Relaxed structures: amorphous Ni62P21Si17

A learned potential made each cell by melting and quenching, and DFT then relaxed it at 0 K.

A cell of the glass, with its volume free (Ni61P20Si17), relaxed in r2SCAN:
98
Lattice="10.4136 0 0 0 10.4136 0 0 0 10.4136" pbc="T T T"
Ni 2.135 0.843 0.051
Si 4.335 0.186 0.385
Ni 5.608 2.137 0.402
Si 9.114 2.932 0.366
Ni 8.761 5.956 0.657
Si 6.668 7.157 0.653
Si 5.345 4.421 0.881
P 10.337 7.63 0.873
Ni 8.341 8.561 0.884
Ni 3.139 4.372 1.016
Ni 1.038 3.025 1.108
Ni 2.885 8.999 1.116
Si 0.486 5.27 1.217
Ni 6.433 10.15 1.269
Ni 8.596 0.791 1.398
Si 0.425 0.878 1.449
Ni 4.634 6.561 1.711
Ni 2.071 6.738 1.707
Si 7.251 5.139 2.291
Si 4.906 8.812 2.309
Ni 9.392 4.112 2.421
Ni 4.358 0.931 2.485
Si 6.555 1.633 2.487
P 2.851 2.64 2.577
Si 0.941 8.554 2.731
Ni 4.952 3.347 2.796
Ni 2.038 0.177 2.904
Ni 6.836 7.399 2.91
P 8.12 9.264 2.933
Ni 1.749 4.595 3.041
P 8.979 2.081 3.283
Ni 9.939 10.354 3.323
Ni 0.806 2.32 3.51
P 3.406 5.963 3.462
Ni 3.102 8.236 3.56
Ni 7.293 3.36 3.703
Si 9.544 5.945 3.868
Ni 6.246 9.73 3.993
Ni 1.326 6.68 4.225
Si 3.905 10.272 4.45
Ni 5.479 1.672 4.671
Ni 7.317 5.534 4.737
Ni 8.48 7.833 4.714
Ni 3.33 3.446 4.756
P 0.933 0.424 4.863
Ni 9.443 3.87 4.913
P 5.638 3.94 4.975
Ni 0.327 8.764 5.128
Si 1.226 4.465 5.217
P 6.285 7.38 5.151
Ni 9.297 1.355 5.431
Ni 4.567 5.831 5.423
P 7.205 0.666 5.641
Ni 4.458 8.479 5.747
P 2.375 7.918 5.769
Ni 1.203 2.257 5.947
Ni 10.08 6.375 6.127
Ni 7.291 2.823 6.234
P 3.302 1.766 6.288
Ni 2.415 10.104 6.309
Ni 6.912 9.089 6.437
P 8.465 4.714 6.679
Ni 2.167 5.965 6.652
Ni 4.986 0.376 6.773
Ni 4.969 2.988 6.91
Si 9.111 8.617 6.933
Ni 7.738 6.751 6.979
Ni 0.123 4.155 7.168
Ni 2.658 3.67 7.373
Ni 0.92 8.178 7.433
P 10.112 1.928 7.5
P 4.257 5.292 7.584
Ni 8.233 0.621 7.696
Ni 6.488 4.705 7.832
P 5.28 8.838 7.909
Ni 3.624 7.45 8.042
Ni 1.821 1.398 8.142
P 0.6 6.114 8.257
Ni 8.674 3.163 8.463
Si 6.551 2.465 8.63
Si 4.134 1.653 8.76
Ni 3.478 9.921 8.765
Ni 7.248 8.36 8.904
P 1.259 9.845 8.901
Ni 6.026 0.225 9.116
Ni 2.523 5.452 9.121
P 7.576 6.14 9.105
Ni 9.721 8.942 9.192
Ni 4.47 3.767 9.264
Ni 10.008 1.066 9.623
Si 2.205 3.178 9.621
Ni 0.186 4.419 9.602
Ni 5.272 6.066 9.6
Ni 1.454 7.752 9.733
P 8.082 10.267 9.864
Ni 7.264 4.155 10.241
Ni 5.017 8.472 10.221
P 3.377 7.057 10.357

A cell of the glass, with its volume free (Ni63P22Si17), relaxed in r2SCAN:
102
Lattice="10.5554 0 0 0 10.5554 0 0 0 10.5554" pbc="T T T"
Ni 6.035 5.557 0.016
Ni 7.823 1.096 0.051
Ni 4.529 1.871 0.256
P 0.435 1.296 0.462
Si 0.476 7.129 0.52
Ni 3.417 4.258 0.59
Ni 3.447 10.024 0.839
P 5.498 3.739 1.083
Ni 10.356 5.04 1.167
Ni 9.801 10.16 1.255
Ni 7.245 9.523 1.388
Ni 2.299 1.796 1.538
Ni 8.705 6.901 1.49
P 6.413 7.234 1.463
Ni 2.437 7.737 1.604
P 8.256 2.62 1.652
P 1.578 3.886 1.711
Si 5.358 0.331 1.795
Ni 7.492 4.703 1.837
Ni 4.495 6.126 2.015
Si 1.487 9.921 1.974
Ni 10.457 2.546 2.238
Ni 5.084 8.69 2.381
Ni 4.863 2.346 2.638
P 8.831 8.718 2.642
Ni 0.256 7.066 2.908
Ni 7.172 1.262 2.958
Ni 3.389 0.088 3.172
Ni 3.186 4.277 3.161
P 9.203 5.525 3.214
P 2.362 6.375 3.365
Ni 0.697 4.694 3.57
Si 6.76 9.624 3.626
Ni 10.452 9.604 3.622
Ni 8.537 3.409 3.693
Ni 6.56 6.864 3.684
Ni 1.183 1.114 3.875
P 3.12 2.123 3.902
Ni 2.037 8.577 3.889
P 5.029 5.345 4.112
Ni 4.131 7.448 4.19
Ni 5.337 0.72 4.566
P 10.44 2.795 4.611
P 6.777 2.456 4.755
Ni 8.377 8.518 4.818
P 9.822 0.562 5.039
Ni 4.65 3.37 4.986
P 8.246 6.278 5.04
P 0.205 7.962 5.035
Si 3.615 9.538 5.144
Ni 6.773 4.631 5.287
Ni 1.94 3.301 5.416
Ni 3.185 5.561 5.389
Ni 7.641 0.348 5.525
Ni 5.867 8.821 5.51
Ni 1.159 9.995 5.796
Ni 3.365 1.256 5.965
Ni 8.486 2.7 6.295
Si 4.382 7.292 6.435
Ni 1.874 7.555 6.445
Si 5.372 0.103 6.777
Ni 8.707 5.091 6.771
Ni 9.463 7.515 6.764
Ni 5.842 2.313 6.869
Si 10.554 3.663 6.889
P 1.667 5.318 6.916
Ni 6.843 6.877 6.9
P 7.72 8.954 6.895
Si 3.63 3.335 7.124
Ni 5.086 5.111 7.137
Ni 9.891 0.604 7.155
Si 1.617 1.123 7.326
Ni 3.007 9.651 7.4
Si 7.076 4.034 7.837
Si 0.632 9.126 7.895
Ni 5.619 8.752 8.026
Ni 7.535 0.138 8.186
Ni 4.097 1.128 8.408
P 9.451 6.1 8.472
Ni 3.455 7.393 8.525
Si 8.731 2.109 8.56
Ni 0.489 2.419 8.731
Ni 1.044 6.611 8.737
P 5.587 6.56 8.705
Ni 2.75 4.854 8.779
Ni 4.99 3.616 9.08
Si 6.152 1.681 9.156
Ni 9.758 8.102 9.388
P 3.788 9.502 9.396
Ni 10.087 0.058 9.454
Ni 2.025 0.622 9.569
Si 2.766 2.734 9.576
Si 0.519 4.541 9.617
Ni 7.3 7.568 9.974
Ni 1.61 8.825 10.008
P 8.227 9.569 9.987
Ni 7.246 3.468 10.111
Ni 5.751 10.202 10.107
Si 8.429 5.38 10.315
Ni 9.569 2.975 10.517
P 3.045 6.381 10.52
Ni 4.773 7.764 10.533

A cell of the glass, with its volume free (Ni61P20Si17), relaxed in r2SCAN:
98
Lattice="10.3918 0 0 0 10.3918 0 0 0 10.3918" pbc="T T T"
P 4.266 0.469 0.364
Ni 8.281 8.56 0.393
Ni 9.506 5.05 0.462
Ni 4.314 6.546 0.526
Ni 0.574 9.022 0.598
Ni 5.908 2.187 0.702
Ni 7.147 4.649 0.696
Si 1.185 5.695 0.695
Ni 6.209 10.038 0.714
Ni 8.59 2.633 0.925
P 1.127 0.746 1.04
Ni 3.022 4.466 1.216
Si 6.094 7.879 1.282
Ni 3.028 1.946 1.443
Ni 2.211 7.442 1.515
Ni 9.331 0.254 1.691
Ni 0.555 3.529 1.659
P 5.229 4.702 1.692
Ni 2.762 9.829 1.8
Ni 7.927 6.713 2.117
P 9.617 8.425 2.239
Si 7.166 1.096 2.32
Ni 10.375 6.324 2.539
Ni 4.874 0.649 2.552
Si 8.803 4.458 2.57
Ni 6.746 3.344 2.813
Ni 7.435 9.171 2.805
Ni 5.201 6.522 2.864
Ni 1.314 1.438 3.105
Si 9.5 2.107 3.056
P 2.231 3.595 3.057
P 3.434 7.934 3.247
Ni 2.458 5.838 3.42
Ni 1.139 8.489 3.49
Ni 4.385 4.016 3.551
Si 3.545 1.795 3.921
P 7.06 7.326 4.128
Ni 0.461 4.16 4.251
Ni 9.139 8.06 4.349
Ni 8.161 0.675 4.369
Ni 3.252 9.869 4.351
Si 5.863 10.37 4.372
Ni 8.761 5.638 4.5
Ni 8.344 3.192 4.717
Si 0.611 6.46 4.691
Ni 5.086 7.986 4.784
P 1.05 10.307 4.8
P 6.095 3.137 4.942
Ni 6.349 5.385 4.949
Ni 0.036 1.821 5.142
Si 4.141 5.679 5.159
Ni 2.721 7.326 5.445
Ni 7.138 9.07 5.727
Ni 3.928 3.278 5.798
Ni 2.373 1.344 5.997
Ni 0.705 8.398 5.968
Ni 6.456 1.335 6.204
P 1.64 3.599 6.155
Si 9.617 4.206 6.33
Ni 4.81 9.842 6.326
Si 8.71 1.667 6.526
P 9.095 8.743 6.506
Si 2.682 9.382 6.627
P 7.575 5.84 6.739
Ni 9.683 6.501 6.71
Ni 0.19 0.104 6.996
Ni 7.176 3.616 6.964
Ni 5.775 7.21 7.06
P 4.372 1.5 7.172
Ni 3.089 5.323 7.174
P 1.417 6.84 7.392
Ni 0.34 2.466 7.617
Si 4.85 3.876 7.76
P 6.185 9.295 7.852
Ni 8.179 10.224 7.853
Ni 0.781 4.781 8.087
Si 2 0.899 8.343
Ni 8.037 7.725 8.288
Ni 1.535 8.879 8.54
Ni 6.649 5.399 8.647
Ni 8.492 2.159 8.729
P 4.568 6.268 8.719
Ni 3.927 10.009 8.67
Ni 6.167 0.97 8.863
P 9.738 8.995 9.12
Ni 3.912 2.079 9.268
P 6.789 3.255 9.349
Si 2.749 4.167 9.322
Ni 2.371 6.487 9.335
Ni 10.264 6.884 9.323
Ni 10.344 0.617 9.518
Ni 5.51 8.13 9.498
P 10.044 3.387 9.608
Ni 1.528 2.427 9.948
Ni 4.915 4.282 9.99
P 8.063 6.431 10.106
Si 8.03 0.555 10.226
Si 3.129 8.556 10.218

A cell of the glass, with its volume free (Ni63P22Si17), relaxed in r2SCAN:
102
Lattice="10.5703 0 0 0 10.5703 0 0 0 10.5703" pbc="T T T"
Ni 2.637 2.063 0.27
Ni 7.621 7.254 0.52
Ni 2.299 9.885 0.518
Ni 5.244 2.014 0.574
Si 10.187 5.517 0.58
P 5.529 8.057 0.804
Si 0.599 1.067 0.917
Si 7.177 0.706 1.045
Ni 3.645 6.917 1.213
P 3.985 0.461 1.322
Ni 8.085 4.947 1.275
Ni 10.108 7.596 1.404
Si 5.66 4.362 1.459
P 1.723 8.081 1.589
P 1.824 3.534 1.715
Ni 8.404 9.405 1.841
Ni 7.224 2.785 1.903
Ni 1.443 5.807 1.935
Ni 9.197 1.344 1.972
Ni 5.789 9.78 2.11
Ni 0.418 9.844 2.33
Ni 3.907 3.057 2.443
Ni 6.065 6.451 2.385
Ni 3.42 9.173 2.545
P 3.456 5.21 2.659
P 8.165 7.252 2.692
P 9.185 3.434 2.887
Ni 0.598 2.309 2.98
Ni 9.66 5.58 3.025
Si 2.025 0.477 3.406
Ni 7.049 0.848 3.469
Ni 4.264 0.757 3.637
P 5.764 2.611 3.625
Ni 7.138 4.427 3.707
Si 9.176 10.448 3.722
Ni 1.478 7.656 3.761
Ni 4.11 6.979 3.914
Ni 9.692 8.251 4.12
P 5.19 8.937 4.099
Ni 7.362 8.917 4.122
Ni 2.138 5.342 4.415
Ni 9.11 1.936 4.598
P 5.914 5.957 4.661
P 0.903 9.52 4.677
Ni 8.063 6.538 4.844
Ni 2.183 2.134 4.937
Ni 0.089 3.904 4.933
Si 10.52 6.254 4.986
Ni 3.241 9.288 4.97
Ni 4.486 2.75 5.417
Si 7.475 0.314 5.627
Ni 6.946 2.656 5.645
Si 8.467 4.422 5.615
Si 2.766 7.15 5.697
P 3.744 0.691 5.888
P 0.284 1.815 5.886
P 2.684 3.964 5.992
Ni 9.859 10.202 5.998
Ni 4.316 5.485 6.171
Si 8.372 8.307 6.295
Ni 6.133 9.115 6.254
Ni 1.162 5.556 6.707
Ni 1.438 8.696 6.671
Ni 6.674 5.827 6.909
Ni 1.825 0.563 6.989
P 5.585 3.835 6.98
Ni 5.523 1.028 7.127
Ni 9.243 6.012 7.125
Ni 9.576 3.114 7.179
Ni 3.837 9.497 7.321
Si 5.038 7.412 7.461
P 7.747 1.898 7.572
Ni 8.009 10.233 7.757
Si 9.986 0.935 8.012
Ni 2.789 7.043 7.96
P 0.46 7.221 8.006
Ni 2.701 4.186 8.177
Ni 7.223 7.844 8.279
P 0.417 4.263 8.354
P 2.572 2.027 8.542
Ni 10.304 9.242 8.503
Si 5.778 9.761 8.453
Si 4.928 2.671 8.868
Si 2.198 9.218 8.861
P 7.375 5.782 9.077
Ni 4.034 0.463 9.411
Ni 1.197 0.568 9.363
Ni 6.746 1.287 9.369
Ni 9.098 4.517 9.443
Ni 9.434 6.957 9.446
Ni 4.3 8.268 9.54
Ni 10.525 2.541 9.655
P 3.283 5.93 9.749
Ni 6.646 3.845 10.005
Ni 1.465 7.19 10.117
Ni 9.196 0.418 10.179
Ni 1.448 4.488 10.337
Ni 6.912 9.467 10.313
Ni 4.044 4.056 10.411
Ni 5.526 6.075 10.369
P 9.085 8.842 10.369
Si 8.45 2.608 10.517

A cell of the glass, with its volume free (Ni61P20Si17), relaxed in r2SCAN:
98
Lattice="10.3787 0 0 0 10.3787 0 0 0 10.3787" pbc="T T T"
Ni 4.418 6.301 0.009
Ni 1.726 2.257 0.067
Ni 3.782 3.849 0.247
P 6.628 6.911 0.327
Ni 4.955 10.146 0.263
Ni 9.612 4.711 0.59
Si 3.697 1.588 0.726
P 9.877 2.443 0.655
Ni 6.212 4.756 0.849
Si 1.403 0.132 0.891
Ni 7.185 8.937 1.058
Si 0.584 6.777 1.255
Ni 10.253 8.912 1.254
Ni 8.952 0.575 1.483
Si 6.644 0.751 1.538
Ni 1.85 4.951 1.503
Ni 8.61 6.985 1.493
Ni 7.864 2.827 1.568
Ni 2.998 7.287 1.931
Si 5.321 2.913 2.146
Si 4.192 5.28 2.127
Si 4.593 8.876 2.192
Si 8.023 4.97 2.275
Ni 0.767 1.771 2.379
Ni 5.962 6.984 2.444
Ni 3.045 2.949 2.525
Ni 4.489 0.717 2.612
Ni 2.347 9.715 2.764
Si 8.582 8.791 2.933
Ni 10.087 5.553 3.003
P 1.049 3.846 3.292
P 9.019 1.771 3.366
Ni 6.088 4.534 3.41
Ni 0.69 7.859 3.378
Ni 6.405 9.49 3.475
Ni 6.795 1.839 3.555
Ni 10.146 10.237 3.658
Ni 2.592 5.674 3.886
Si 2.539 1.207 4.05
P 2.774 7.933 4.108
Ni 8.443 3.741 4.194
Ni 7.786 6.258 4.209
Ni 4.557 2.274 4.584
Ni 0.347 2.235 4.728
P 6.097 7.669 4.678
Ni 4.176 9.691 4.683
P 4.411 4.627 4.788
P 9.834 6.809 4.832
Ni 2.472 3.42 4.989
P 6.376 0.514 5.151
Ni 1.69 9.713 5.168
Ni 0.338 4.82 5.277
Ni 8.264 8.461 5.34
Ni 8.558 1.184 5.44
Ni 4.095 6.831 5.603
Ni 1.417 7.2 5.837
P 9.978 9.865 5.806
P 7.462 4.814 5.875
Ni 6.583 2.767 5.984
Si 2.443 5.27 6.29
Ni 2.516 1.416 6.532
Ni 4.908 0.833 6.686
Ni 5.378 8.677 6.723
P 3.21 9.692 6.702
Si 4.06 3.047 6.837
Si 0.938 3.179 6.774
Ni 5.46 4.853 6.842
Ni 8.977 3.556 6.936
Ni 8.876 6.288 6.854
Ni 0.108 1.13 7.15
Ni 7.263 0.074 7.205
Si 7.426 7.984 7.523
P 4.825 6.673 7.751
Ni 9.439 8.953 7.784
Ni 0.792 5.285 7.896
P 0.877 7.57 7.969
Ni 3.071 7.964 7.992
P 8.645 1.662 8.105
Si 6.284 2.176 8.115
Ni 3.419 4.892 8.298
P 5.536 10.246 8.57
Si 1.806 0.773 8.655
Ni 6.918 6.012 8.688
Ni 3.933 1.655 8.83
P 9.008 5.163 8.81
Ni 10.339 3.201 8.998
Si 5.454 4.248 9.143
Ni 5.591 8.133 9.17
Ni 7.785 3.446 9.332
Ni 1.449 9.072 9.537
Ni 10.065 0.615 9.593
Ni 9.854 7.096 9.614
Ni 7.441 0.494 9.682
P 1.807 4.379 9.728
Ni 1.991 6.588 9.823
P 8.879 9.141 9.965
P 3.446 8.363 10.307
Ni 5.821 2.316 10.369

A cell of the glass, with its volume free (Ni63P22Si17), relaxed in r2SCAN:
102
Lattice="10.6137 0 0 0 10.6137 0 0 0 10.6137" pbc="T T T"
Ni 9.483 2.282 0.085
P 2.815 5.091 0.216
Ni 5.974 9.685 0.216
Ni 8.421 7.139 0.515
Ni 3.623 2.68 0.57
P 6.566 6.001 0.647
Ni 7.476 0.906 0.915
Ni 10.396 8.661 0.977
Si 4.972 0.717 1.346
Ni 3.945 8.785 1.334
P 9.665 0.342 1.407
Si 9.538 4.127 1.454
P 1.819 8.338 1.627
P 1.678 2.411 1.708
Ni 2.784 0.546 1.839
P 5.087 3.666 1.927
Ni 2.985 6.443 1.934
Ni 7.16 4.295 2.064
Ni 8.284 9.292 2.158
P 6.108 8.98 2.307
P 6.703 2.098 2.559
Ni 8.887 2.204 2.637
Ni 7.044 6.965 2.636
P 9.383 7.424 2.578
Ni 3.089 3.933 2.751
Ni 0.491 0.963 3.004
Ni 0.49 3.704 3.015
Ni 9.07 5.427 3.235
Si 4.688 7.342 3.179
Ni 4.642 1.899 3.322
Ni 0.004 9.112 3.436
P 1.713 5.608 3.487
Ni 4.451 9.831 3.515
P 2.238 10.245 3.713
Ni 2.327 7.981 3.801
Si 8.961 0.109 3.95
Si 6.99 5.083 4.159
Ni 6.981 9.336 4.345
Ni 0.083 6.686 4.431
Ni 7.246 1.454 4.515
Ni 3.689 5.797 4.552
Ni 9.034 3.639 4.737
P 0.384 2.431 4.846
P 4.019 3.517 4.836
Ni 5.981 6.931 4.987
Ni 1.944 4.069 5.091
P 5.508 0.153 5.223
Ni 3.381 0.756 5.175
Ni 0.84 0.243 5.353
P 0.716 8.505 5.459
Ni 9.252 9.383 5.739
Ni 9.318 1.464 5.843
Ni 5.379 2.236 5.852
P 10.145 5.188 5.924
Ni 5.655 4.656 5.989
P 7.651 7.884 5.962
Ni 8.035 5.644 6.119
Ni 1.968 6.826 6.193
Si 7.522 3.021 6.286
Si 4.212 7.15 6.405
Ni 5.665 8.957 6.528
Ni 7.091 0.562 6.818
Ni 0.456 3.442 6.871
Ni 9.948 7.166 6.861
P 2.367 0.229 6.962
Ni 3.088 2.626 6.975
Si 2.33 4.763 7.205
Ni 4.493 0.581 7.511
Ni 0.618 9.423 7.491
Si 9.276 0.088 7.624
Ni 0.649 1.223 7.917
Ni 7.892 8.84 7.89
Si 5.34 2.964 7.972
Ni 3.167 9.029 8.043
Ni 8.885 2.375 8.098
Ni 7.151 4.299 8.125
Ni 9.586 4.888 8.167
Si 5.415 5.703 8.323
Si 1.153 7.342 8.325
Ni 3.212 6.537 8.372
Si 8.095 6.534 8.428
Si 5.897 9.854 8.562
Ni 3.634 4.152 8.999
P 3.387 1.929 9.09
P 0.118 3.045 9.089
Ni 7.716 0.418 9.196
Ni 1.256 4.891 9.231
Ni 9.821 8.027 9.235
Ni 6.432 7.649 9.456
P 1.494 10.074 9.476
Ni 5.489 1.419 9.751
Si 7.414 2.61 9.816
P 4.317 8.366 9.82
Ni 10.091 10.57 9.855
Ni 3.536 10.529 10.105
Ni 1.475 1.669 10.243
Si 10.112 5.956 10.187
Ni 5.742 4.042 10.347
Ni 8.209 4.702 10.375
Ni 4.579 6.306 10.414
Si 8.222 9.25 10.402
Ni 1.476 6.896 10.582
